Relaxed structures: Fm-3m KI(110) on R-3m KSmS2(10-14)

3 cells of KI(110) on 3 of KSmS2(10-14), with [1-1-2] along [20-2-1]; the film is strained by +1.6% and +1.3% in the plane and −1.1% along its normal. The learned potential PET-MAD placed the film on the substrate, for up to three pairs of terminations. DFT then relaxed up to 6 Å on each side of the interface, with the rest of the substrate held and the rest of the film rigid, and the same atoms of each slab alone.

The interface (24 I, 45 K, 42 S and 21 Sm atoms), relaxed in r2SCAN+rVV10:
132
Lattice="0 8.6984 0 -12.343 0 0 0 0 51.2" pbc="T T F"
S -10.284 8.332 6.548
S -6.17 8.332 6.548
S -2.055 8.332 6.548
K -12.339 5.795 6.571
K -8.225 5.795 6.571
K -4.11 5.795 6.571
Sm -8.228 1.358 6.921
Sm -4.114 1.358 6.921
Sm 0 1.358 6.921
S -10.286 3.274 6.895
S -6.172 3.274 6.895
S -2.057 3.274 6.895
S -8.229 1.486 9.553
S -4.115 1.486 9.553
S -0.001 1.486 9.553
Sm -10.287 3.388 9.636
Sm -6.172 3.388 9.636
Sm -2.058 3.388 9.636
K -10.286 7.685 9.626
K -6.172 7.685 9.626
K -2.057 7.685 9.626
S -8.23 5.24 9.817
S -4.116 5.24 9.817
S -0.002 5.24 9.817
S -10.286 3.343 12.399
S -6.172 3.343 12.399
S -2.057 3.343 12.399
K -8.229 0.914 12.565
K -4.114 0.914 12.565
K 0 0.914 12.565
Sm -8.229 5.263 12.565
Sm -4.114 5.263 12.565
Sm 0 5.263 12.565
S -10.286 7.184 12.73
S -6.172 7.184 12.73
S -2.057 7.184 12.73
S -8.229 5.289 15.384
S -4.114 5.289 15.384
S 0 5.289 15.384
K -10.286 2.86 15.549
K -6.172 2.86 15.549
K -2.057 2.86 15.549
Sm -10.286 7.209 15.549
Sm -6.172 7.209 15.549
Sm -2.057 7.209 15.549
S -8.229 0.431 15.715
S -4.114 0.431 15.715
S 0 0.431 15.715
S -10.286 7.235 18.368
S -6.172 7.235 18.368
S -2.057 7.235 18.368
Sm -8.229 0.457 18.534
Sm -4.114 0.457 18.534
Sm 0 0.457 18.534
K -8.229 4.806 18.534
K -4.114 4.806 18.534
K 0 4.806 18.534
S -10.286 2.377 18.7
S -6.172 2.377 18.7
S -2.057 2.377 18.7
S -12.33 0.456 21.349
S -8.238 0.455 21.34
S -4.119 0.452 21.361
K -10.272 6.734 21.441
Sm -2.068 2.342 21.511
Sm -10.267 2.354 21.52
Sm -6.182 2.373 21.535
K -6.155 6.734 21.548
S -12.339 4.304 21.556
K -2.088 6.743 21.551
S -8.233 4.299 21.662
S -4.118 4.279 21.699
Sm -12.324 4.434 24.208
S -6.258 2.404 24.292
S -1.96 2.44 24.254
S -10.303 2.469 24.401
Sm -8.228 4.455 24.435
K -8.287 8.667 24.428
Sm -4.131 4.256 24.453
S -10.304 6.237 24.486
K -4.014 0.05 24.614
K -0.033 8.638 24.554
S -6.096 6.239 24.709
S -2.095 6.112 24.769
I -4.065 2.628 27.513
K -10.377 2.105 27.648
K -6.271 7.456 27.624
I -8.347 4.753 27.741
K -1.936 5.361 27.82
I -12.31 8.104 27.918
I -8.159 0.631 29.956
K -2.146 0.873 30.017
I -12.327 3.649 30.085
K -6.16 3.56 30.084
K -10.273 6.502 30.094
I -4.137 6.585 30.12
K -10.292 2.179 32.528
I -4.12 2.179 32.528
I -8.235 5.079 32.528
K -2.063 5.079 32.528
K -6.177 7.978 32.528
I -0.006 7.978 32.528
I -8.235 0.729 34.981
K -2.063 0.729 34.981
K -6.177 3.629 34.981
I -0.006 3.629 34.981
K -10.292 6.528 34.981
I -4.12 6.528 34.981
K -10.292 2.179 37.434
I -4.12 2.179 37.434
I -8.235 5.079 37.434
K -2.063 5.079 37.434
K -6.177 7.978 37.434
I -0.006 7.978 37.434
I -8.235 0.729 39.887
K -2.063 0.729 39.887
K -6.177 3.629 39.887
I -0.006 3.629 39.887
K -10.292 6.528 39.887
I -4.12 6.528 39.887
I -4.115 2.185 42.34
I -8.229 5.085 42.34
I 0 7.984 42.34
K -10.286 2.188 42.382
K -2.058 5.087 42.382
K -6.172 7.987 42.382
K -2.061 0.729 44.652
K -6.175 3.628 44.652
K -10.289 6.528 44.652
I -8.237 0.736 44.762
I -0.008 3.635 44.762
I -4.122 6.535 44.762

The strained slab of Fm-3m KI(110) alone (24 I and 24 K atoms), relaxed in r2SCAN+rVV10:
48
Lattice="0 8.6984 0 -12.343 0 0 0 0 30.24" pbc="T T F"
I -4.132 2.16 6.561
I -8.243 5.069 6.566
I -0.016 7.965 6.562
K -10.297 2.156 6.676
K -2.07 5.053 6.676
K -6.187 7.955 6.672
K -2.068 0.716 8.941
K -6.179 3.617 8.941
K -10.295 6.519 8.942
I -8.238 0.718 8.998
I -0.007 3.616 8.994
I -4.12 6.513 8.995
K -10.295 2.163 11.444
I -4.124 2.163 11.444
I -8.238 5.063 11.444
K -2.067 5.063 11.444
K -6.181 7.962 11.444
I -0.009 7.962 11.444
I -8.238 0.714 13.898
K -2.067 0.714 13.898
K -6.181 3.613 13.898
I -0.009 3.613 13.898
K -10.295 6.512 13.898
I -4.124 6.512 13.898
K -10.295 2.163 16.351
I -4.124 2.163 16.351
I -8.238 5.063 16.351
K -2.067 5.063 16.351
K -6.181 7.962 16.351
I -0.009 7.962 16.351
I -8.238 0.714 18.804
K -2.067 0.714 18.804
K -6.181 3.613 18.804
I -0.009 3.613 18.804
K -10.295 6.512 18.804
I -4.124 6.512 18.804
K -10.29 2.172 21.299
I -4.118 2.169 21.256
I -8.233 5.069 21.256
K -2.061 5.071 21.299
K -6.175 7.971 21.299
I -0.004 7.968 21.256
K -2.064 0.713 23.569
K -6.178 3.612 23.569
K -10.293 6.512 23.569
I -8.24 0.72 23.679
I -0.012 3.619 23.679
I -4.126 6.519 23.679
